Relaxed structures from a DFT study of SiMe3(OH) adsorbed on bare Mo(110)

They can include metastable forms and reference structures, such as a clean host or a free molecule. Learned potentials proposed many of the starting structures, and made any amorphous part.

A slab (C3H10Mo64OSi), relaxed in r2SCAN+rVV10 with the first 32 atoms held:
79
Lattice="10.8912 0 0 -3.6304 10.2683 0 0 0 28" pbc="T T F"
Mo 0.908 1.284 5
Mo 3.63 1.284 5
Mo 6.353 1.284 5
Mo 9.076 1.284 5
Mo 0 3.851 5
Mo 2.723 3.851 5
Mo 5.446 3.851 5
Mo 8.168 3.851 5
Mo -0.908 6.418 5
Mo 1.815 6.418 5
Mo 4.538 6.418 5
Mo 7.261 6.418 5
Mo -1.815 8.985 5
Mo 0.908 8.985 5
Mo 3.63 8.985 5
Mo 6.353 8.985 5
Mo 0 0 7.223
Mo 2.723 0 7.223
Mo 5.446 0 7.223
Mo 8.168 0 7.223
Mo -0.908 2.567 7.223
Mo 1.815 2.567 7.223
Mo 4.538 2.567 7.223
Mo 7.261 2.567 7.223
Mo -1.815 5.134 7.223
Mo 0.908 5.134 7.223
Mo 3.63 5.134 7.223
Mo 6.353 5.134 7.223
Mo -2.723 7.701 7.223
Mo 0 7.701 7.223
Mo 2.723 7.701 7.223
Mo 5.446 7.701 7.223
Mo 6.354 1.284 9.449
Mo 8.169 3.848 9.45
Mo -0.907 6.418 9.449
Mo 0.905 8.985 9.448
Mo 0.907 1.284 9.454
Mo 3.63 1.283 9.454
Mo 9.076 1.282 9.456
Mo 0 3.851 9.456
Mo 2.725 3.853 9.453
Mo 5.432 3.861 9.46
Mo 1.83 6.408 9.46
Mo 4.537 6.418 9.451
Mo 7.263 6.417 9.453
Mo -1.817 8.985 9.455
Mo 3.629 8.986 9.455
Mo 6.35 8.981 9.456
Mo 0.002 0.003 11.593
Mo 5.444 0.004 11.583
Mo 8.168 0.008 11.59
Mo 1.802 2.545 11.581
Mo 4.532 2.55 11.57
Mo 7.26 2.566 11.588
Mo 9.979 2.565 11.595
Mo -1.815 5.133 11.587
Mo 0.892 5.123 11.568
Mo 6.364 5.134 11.565
Mo -2.715 7.703 11.586
Mo -0.002 7.701 11.583
Mo 2.722 7.712 11.57
Mo 5.458 7.718 11.581
Mo -0.909 10.264 11.595
Mo 3.635 5.141 11.698
O 3.572 5.046 13.927
H 3.066 4.233 14.075
H 5.575 7.545 14.428
H 2.607 8.061 14.417
H 6.242 6.008 14.992
C 5.488 6.771 15.199
H 1.47 6.953 15.193
Si 3.78 6.057 15.287
C 2.476 7.375 15.263
H 5.74 7.246 16.152
H 2.529 7.981 16.172
H 4.327 4.121 16.729
H 2.587 4.443 16.741
C 3.574 4.912 16.738
H 3.678 5.458 17.679

A slab (C3H10Mo64OSi), relaxed in r2SCAN+rVV10 with the first 32 atoms held:
79
Lattice="10.8912 0 0 -3.6304 10.2683 0 0 0 28" pbc="T T F"
Mo 0.908 1.284 5
Mo 3.63 1.284 5
Mo 6.353 1.284 5
Mo 9.076 1.284 5
Mo 0 3.851 5
Mo 2.723 3.851 5
Mo 5.446 3.851 5
Mo 8.168 3.851 5
Mo -0.908 6.418 5
Mo 1.815 6.418 5
Mo 4.538 6.418 5
Mo 7.261 6.418 5
Mo -1.815 8.985 5
Mo 0.908 8.985 5
Mo 3.63 8.985 5
Mo 6.353 8.985 5
Mo 0 0 7.223
Mo 2.723 0 7.223
Mo 5.446 0 7.223
Mo 8.168 0 7.223
Mo -0.908 2.567 7.223
Mo 1.815 2.567 7.223
Mo 4.538 2.567 7.223
Mo 7.261 2.567 7.223
Mo -1.815 5.134 7.223
Mo 0.908 5.134 7.223
Mo 3.63 5.134 7.223
Mo 6.353 5.134 7.223
Mo -2.723 7.701 7.223
Mo 0 7.701 7.223
Mo 2.723 7.701 7.223
Mo 5.446 7.701 7.223
Mo 6.353 1.284 9.45
Mo 8.168 3.849 9.45
Mo -0.907 6.418 9.449
Mo 4.538 6.418 9.448
Mo 0.906 8.984 9.45
Mo 0.908 1.284 9.453
Mo 3.632 1.283 9.455
Mo 9.076 1.282 9.455
Mo -0.001 3.851 9.454
Mo 2.725 3.854 9.454
Mo 5.432 3.862 9.462
Mo 1.831 6.409 9.46
Mo 7.263 6.416 9.454
Mo -1.817 8.984 9.456
Mo 3.628 8.986 9.453
Mo 6.351 8.982 9.454
Mo 0.001 0.001 11.593
Mo 5.445 0 11.586
Mo 8.168 0.008 11.589
Mo 1.797 2.542 11.576
Mo 4.534 2.546 11.57
Mo 7.26 2.566 11.585
Mo 9.979 2.565 11.596
Mo -1.812 5.133 11.584
Mo 0.89 5.123 11.57
Mo 6.362 5.141 11.573
Mo -2.715 7.704 11.588
Mo 0 7.7 11.587
Mo 2.725 7.71 11.571
Mo 5.459 7.721 11.573
Mo -0.909 10.263 11.596
Mo 3.629 5.134 11.697
O 3.53 4.971 13.915
H 2.943 4.211 14.041
H 6.417 6.114 14.436
H 3.996 8.016 14.54
H 6.315 4.495 15.139
C 6.001 5.535 15.268
Si 4.156 5.682 15.338
H 2.491 7.505 15.309
C 3.581 7.442 15.375
H 6.458 5.916 16.186
H 3.895 7.936 16.299
H 3.726 3.622 16.642
H 2.332 4.71 16.704
C 3.423 4.669 16.714
H 3.756 5.04 17.686

A slab (C3H10Mo64OSi), relaxed in r2SCAN+rVV10 with the first 32 atoms held:
79
Lattice="10.8912 0 0 -3.6304 10.2683 0 0 0 28" pbc="T T F"
Mo 0.908 1.284 5
Mo 3.63 1.284 5
Mo 6.353 1.284 5
Mo 9.076 1.284 5
Mo 0 3.851 5
Mo 2.723 3.851 5
Mo 5.446 3.851 5
Mo 8.168 3.851 5
Mo -0.908 6.418 5
Mo 1.815 6.418 5
Mo 4.538 6.418 5
Mo 7.261 6.418 5
Mo -1.815 8.985 5
Mo 0.908 8.985 5
Mo 3.63 8.985 5
Mo 6.353 8.985 5
Mo 0 0 7.223
Mo 2.723 0 7.223
Mo 5.446 0 7.223
Mo 8.168 0 7.223
Mo -0.908 2.567 7.223
Mo 1.815 2.567 7.223
Mo 4.538 2.567 7.223
Mo 7.261 2.567 7.223
Mo -1.815 5.134 7.223
Mo 0.908 5.134 7.223
Mo 3.63 5.134 7.223
Mo 6.353 5.134 7.223
Mo -2.723 7.701 7.223
Mo 0 7.701 7.223
Mo 2.723 7.701 7.223
Mo 5.446 7.701 7.223
Mo 6.353 1.283 9.448
Mo 8.171 3.85 9.449
Mo -0.907 6.417 9.449
Mo 0.906 8.987 9.447
Mo 0.908 1.284 9.455
Mo 3.63 1.285 9.455
Mo 9.075 1.283 9.457
Mo 5.446 3.849 9.454
Mo 0.001 3.851 9.456
Mo 2.726 3.855 9.457
Mo 1.814 6.418 9.455
Mo 4.538 6.417 9.452
Mo 7.246 6.427 9.46
Mo -1.815 8.985 9.455
Mo 3.644 8.975 9.458
Mo 6.352 8.981 9.453
Mo 0.015 0.019 11.583
Mo 2.726 0.001 11.594
Mo 5.446 0 11.585
Mo 8.173 0.017 11.568
Mo -0.907 2.571 11.595
Mo 1.812 2.563 11.593
Mo 4.54 2.556 11.584
Mo 7.261 2.567 11.588
Mo -1.814 5.135 11.589
Mo 0.898 5.132 11.588
Mo 3.62 5.119 11.59
Mo 6.359 5.124 11.563
Mo -2.709 7.712 11.57
Mo -0.003 7.701 11.586
Mo 2.709 7.701 11.563
Mo 5.439 7.692 11.698
O 5.496 7.771 13.931
H 6.111 8.504 14.083
H 3.457 5.297 14.281
H 2.388 8.089 14.524
H 5.114 4.884 14.77
C 4.226 5.456 15.049
Si 4.592 7.258 15.286
C 3.041 8.27 15.385
H 3.257 9.341 15.411
H 3.827 5.029 15.974
H 2.472 8.014 16.283
H 6.637 6.98 16.644
C 5.713 7.556 16.738
H 5.98 8.612 16.832
H 5.228 7.259 17.671

A slab (C3H10Mo64OSi), relaxed in r2SCAN+rVV10 with the first 32 atoms held:
79
Lattice="10.8912 0 0 -3.6304 10.2683 0 0 0 28" pbc="T T F"
Mo 0.908 1.284 5
Mo 3.63 1.284 5
Mo 6.353 1.284 5
Mo 9.076 1.284 5
Mo 0 3.851 5
Mo 2.723 3.851 5
Mo 5.446 3.851 5
Mo 8.168 3.851 5
Mo -0.908 6.418 5
Mo 1.815 6.418 5
Mo 4.538 6.418 5
Mo 7.261 6.418 5
Mo -1.815 8.985 5
Mo 0.908 8.985 5
Mo 3.63 8.985 5
Mo 6.353 8.985 5
Mo 0 0 7.223
Mo 2.723 0 7.223
Mo 5.446 0 7.223
Mo 8.168 0 7.223
Mo -0.908 2.567 7.223
Mo 1.815 2.567 7.223
Mo 4.538 2.567 7.223
Mo 7.261 2.567 7.223
Mo -1.815 5.134 7.223
Mo 0.908 5.134 7.223
Mo 3.63 5.134 7.223
Mo 6.353 5.134 7.223
Mo -2.723 7.701 7.223
Mo 0 7.701 7.223
Mo 2.723 7.701 7.223
Mo 5.446 7.701 7.223
Mo 9.076 1.284 9.449
Mo -0.003 3.852 9.448
Mo 1.816 6.418 9.449
Mo 3.632 8.982 9.449
Mo 0.922 1.273 9.458
Mo 3.631 1.284 9.451
Mo 6.355 1.283 9.454
Mo 5.442 3.846 9.457
Mo 2.722 3.851 9.455
Mo 8.167 3.85 9.455
Mo -0.908 6.417 9.455
Mo 4.538 6.417 9.456
Mo 7.26 6.417 9.455
Mo -1.812 8.988 9.453
Mo 0.894 8.995 9.459
Mo 6.353 8.985 9.456
Mo 8.169 -0.001 11.587
Mo -0.908 2.567 11.585
Mo 1.811 2.578 11.563
Mo 4.549 2.582 11.59
Mo 7.271 2.568 11.585
Mo 0.906 5.136 11.586
Mo 3.628 5.144 11.587
Mo 6.356 5.138 11.593
Mo 9.075 5.13 11.595
Mo -0.006 7.683 11.569
Mo 2.722 7.7 11.589
Mo 5.441 7.699 11.595
Mo 8.156 7.68 11.582
Mo 1.827 10.265 11.562
Mo 7.247 10.258 11.569
Mo 2.726 0.009 11.697
O -0.941 10.181 13.928
H -1.421 9.353 14.079
H 4.273 2.701 14.281
H 1.29 2.704 14.557
H 5.255 1.297 14.747
C 4.407 1.92 15.042
Si 2.859 0.933 15.287
H 0.436 1.43 15.428
C 1.358 2.016 15.408
H 4.675 2.438 15.969
H 1.394 2.624 16.317
H 0.23 9.379 16.624
C -0.638 10.035 16.729
H -1.528 9.407 16.822
H 3.101 0.318 17.666

A slab (C3H10Mo64OSi), relaxed in r2SCAN+rVV10 with the first 32 atoms held:
79
Lattice="10.8912 0 0 -3.6304 10.2683 0 0 0 28" pbc="T T F"
Mo 0.908 1.284 5
Mo 3.63 1.284 5
Mo 6.353 1.284 5
Mo 9.076 1.284 5
Mo 0 3.851 5
Mo 2.723 3.851 5
Mo 5.446 3.851 5
Mo 8.168 3.851 5
Mo -0.908 6.418 5
Mo 1.815 6.418 5
Mo 4.538 6.418 5
Mo 7.261 6.418 5
Mo -1.815 8.985 5
Mo 0.908 8.985 5
Mo 3.63 8.985 5
Mo 6.353 8.985 5
Mo 0 0 7.223
Mo 2.723 0 7.223
Mo 5.446 0 7.223
Mo 8.168 0 7.223
Mo -0.908 2.567 7.223
Mo 1.815 2.567 7.223
Mo 4.538 2.567 7.223
Mo 7.261 2.567 7.223
Mo -1.815 5.134 7.223
Mo 0.908 5.134 7.223
Mo 3.63 5.134 7.223
Mo 6.353 5.134 7.223
Mo -2.723 7.701 7.223
Mo 0 7.701 7.223
Mo 2.723 7.701 7.223
Mo 5.446 7.701 7.223
Mo 3.63 1.284 9.445
Mo 5.443 3.853 9.444
Mo 7.26 6.418 9.445
Mo -1.813 8.983 9.445
Mo 0.901 1.289 9.458
Mo 6.359 1.278 9.457
Mo 9.076 1.283 9.46
Mo -0.002 3.847 9.458
Mo 2.724 3.85 9.455
Mo 8.175 3.846 9.457
Mo -0.909 6.419 9.456
Mo 1.815 6.418 9.461
Mo 4.539 6.417 9.455
Mo 0.906 8.985 9.456
Mo 3.633 8.987 9.457
Mo 6.346 8.989 9.457
Mo 2.721 0 11.591
Mo 1.834 2.569 11.575
Mo 4.537 2.567 11.591
Mo 7.235 2.586 11.552
Mo 0.915 5.145 11.586
Mo 3.633 5.131 11.59
Mo 6.352 5.135 11.591
Mo -1.82 5.155 11.573
Mo -2.724 7.702 11.591
Mo -0.003 7.703 11.59
Mo 2.715 7.69 11.586
Mo 5.45 7.682 11.575
Mo -3.608 10.252 11.556
Mo 1.794 10.266 11.572
Mo -0.9 2.575 11.653
Mo 4.533 10.258 11.652
H 7.451 0.604 13.802
H 9.176 3.04 13.801
H -0.243 1.959 13.891
H 5.33 9.843 13.891
C 8.168 0.083 14.476
C 9.905 2.537 14.475
H -0.445 3.327 14.999
H 3.973 9.578 14.999
Si 8.937 1.381 15.589
H 6.943 2.796 15.812
H 10.661 0.16 16.412
C 7.628 2.308 16.512
O 9.918 0.686 16.715
H 7.042 1.638 17.145
H 8.066 3.078 17.15

A slab (C3H10Mo64OSi), relaxed in rev-vdW-DF2 with the first 32 atoms held:
79
Lattice="10.9054 0 0 -3.6351 10.2817 0 0 0 28.0364" pbc="T T F"
Mo 0.909 1.286 5.007
Mo 3.635 1.286 5.007
Mo 6.361 1.286 5.007
Mo 9.088 1.286 5.007
Mo 0 3.856 5.007
Mo 2.727 3.856 5.007
Mo 5.453 3.856 5.007
Mo 8.179 3.856 5.007
Mo -0.909 6.426 5.007
Mo 1.817 6.426 5.007
Mo 4.544 6.426 5.007
Mo 7.27 6.426 5.007
Mo -1.817 8.997 5.007
Mo 0.909 8.997 5.007
Mo 3.635 8.997 5.007
Mo 6.361 8.997 5.007
Mo 0 0 7.232
Mo 2.727 0 7.232
Mo 5.453 0 7.232
Mo 8.179 0 7.232
Mo -0.909 2.57 7.232
Mo 1.817 2.57 7.232
Mo 4.544 2.57 7.232
Mo 7.27 2.57 7.232
Mo -1.817 5.141 7.232
Mo 0.909 5.141 7.232
Mo 3.635 5.141 7.232
Mo 6.361 5.141 7.232
Mo -2.727 7.711 7.232
Mo 0 7.711 7.232
Mo 2.727 7.711 7.232
Mo 5.453 7.711 7.232
Mo 0.909 1.286 9.462
Mo 3.635 1.283 9.466
Mo 6.362 1.285 9.46
Mo 9.088 1.283 9.465
Mo -0.002 3.855 9.466
Mo 2.729 3.859 9.466
Mo 5.439 3.867 9.471
Mo 8.179 3.853 9.46
Mo -0.909 6.426 9.46
Mo 1.833 6.417 9.471
Mo 4.544 6.426 9.459
Mo 7.273 6.425 9.465
Mo -1.819 8.996 9.466
Mo 0.907 8.996 9.46
Mo 3.633 8.999 9.464
Mo 6.359 8.993 9.464
Mo 0.001 0.001 11.606
Mo 5.451 0 11.6
Mo 8.178 0.007 11.602
Mo 1.801 2.547 11.592
Mo 4.539 2.548 11.583
Mo 7.269 2.57 11.598
Mo 9.992 2.567 11.608
Mo -1.816 5.14 11.599
Mo 0.89 5.129 11.584
Mo 6.368 5.148 11.583
Mo -2.72 7.713 11.602
Mo 0 7.71 11.599
Mo 2.73 7.72 11.582
Mo 5.466 7.731 11.588
Mo -0.91 10.276 11.608
Mo 3.636 5.142 11.706
O 3.515 4.967 13.931
H 2.956 4.168 14.032
H 6.393 6.099 14.535
H 3.939 8.021 14.549
H 6.276 4.494 15.299
H 2.419 7.518 15.325
C 5.953 5.544 15.381
Si 4.096 5.686 15.387
C 3.516 7.456 15.396
H 6.379 5.964 16.307
H 3.831 7.963 16.323
H 3.617 3.617 16.69
H 2.212 4.717 16.699
C 3.311 4.673 16.747
H 3.615 5.052 17.735

A slab (C3H10Mo64OSi), relaxed in vdW-DF2 with the first 32 atoms held:
79
Lattice="11.1831 0 0 -3.7277 10.5435 0 0 0 28.7504" pbc="T T F"
Mo 0.932 1.318 5.134
Mo 3.727 1.318 5.134
Mo 6.523 1.318 5.134
Mo 9.319 1.318 5.134
Mo 0 3.954 5.134
Mo 2.796 3.954 5.134
Mo 5.592 3.954 5.134
Mo 8.387 3.954 5.134
Mo -0.932 6.59 5.134
Mo 1.864 6.59 5.134
Mo 4.66 6.59 5.134
Mo 7.456 6.59 5.134
Mo -1.864 9.226 5.134
Mo 0.932 9.226 5.134
Mo 3.727 9.226 5.134
Mo 6.523 9.226 5.134
Mo 0 0 7.417
Mo 2.796 0 7.417
Mo 5.592 0 7.417
Mo 8.387 0 7.417
Mo -0.932 2.636 7.417
Mo 1.864 2.636 7.417
Mo 4.66 2.636 7.417
Mo 7.456 2.636 7.417
Mo -1.864 5.272 7.417
Mo 0.932 5.272 7.417
Mo 3.727 5.272 7.417
Mo 6.523 5.272 7.417
Mo -2.796 7.907 7.417
Mo 0 7.907 7.417
Mo 2.796 7.907 7.417
Mo 5.592 7.907 7.417
Mo 0.933 1.32 9.707
Mo 3.728 1.316 9.71
Mo 6.524 1.318 9.705
Mo 9.32 1.316 9.71
Mo -0.002 3.954 9.71
Mo 2.799 3.959 9.713
Mo 5.575 3.966 9.716
Mo 8.388 3.951 9.705
Mo -0.932 6.591 9.705
Mo 1.881 6.579 9.717
Mo 4.659 6.588 9.705
Mo 7.458 6.588 9.709
Mo -1.865 9.225 9.71
Mo 0.929 9.225 9.705
Mo 3.726 9.228 9.708
Mo 6.521 9.222 9.709
Mo 0.001 0.002 11.904
Mo 5.59 0.001 11.898
Mo 8.387 0.006 11.899
Mo 1.847 2.612 11.89
Mo 4.655 2.611 11.879
Mo 7.455 2.636 11.896
Mo 10.246 2.632 11.904
Mo -1.863 5.271 11.898
Mo 0.909 5.259 11.879
Mo 6.531 5.279 11.877
Mo -2.789 7.909 11.9
Mo 0 7.908 11.897
Mo 2.8 7.918 11.875
Mo 5.606 7.928 11.886
Mo -0.934 10.538 11.904
Mo 3.731 5.276 12.012
H 3.034 4.305 14.44
O 3.594 5.097 14.351
H 6.505 6.132 15.096
H 4.1 8.153 15.066
H 6.314 4.537 15.832
Si 4.152 5.781 15.845
H 2.546 7.687 15.765
C 6.018 5.587 15.91
C 3.63 7.584 15.873
H 3.922 8.05 16.82
H 6.411 5.981 16.853
H 3.561 3.721 17.135
H 2.205 4.86 17.116
C 3.293 4.78 17.191
H 3.584 5.141 18.182
